Relaxed crystal structures

Zr8O2N3 (C2/m), relaxed in r2SCAN:
{"group": "C2/m", "cell": {"a": 11.274, "b": 6.455, "c": 5.675, "beta": 110.55}, "sites": [["Zr", "4i", 0.1222, 0, 0.7552], ["Zr", "4i", 0.3778, 0, 0.2681], ["Zr", "8j", 0.1203, 0.2491, 0.2492], ["O", "4i", 0.2469, 0, 0.5046], ["N", "2a", 0, 0, 0], ["N", "4h", 0, 0.2401, 0.5]]}
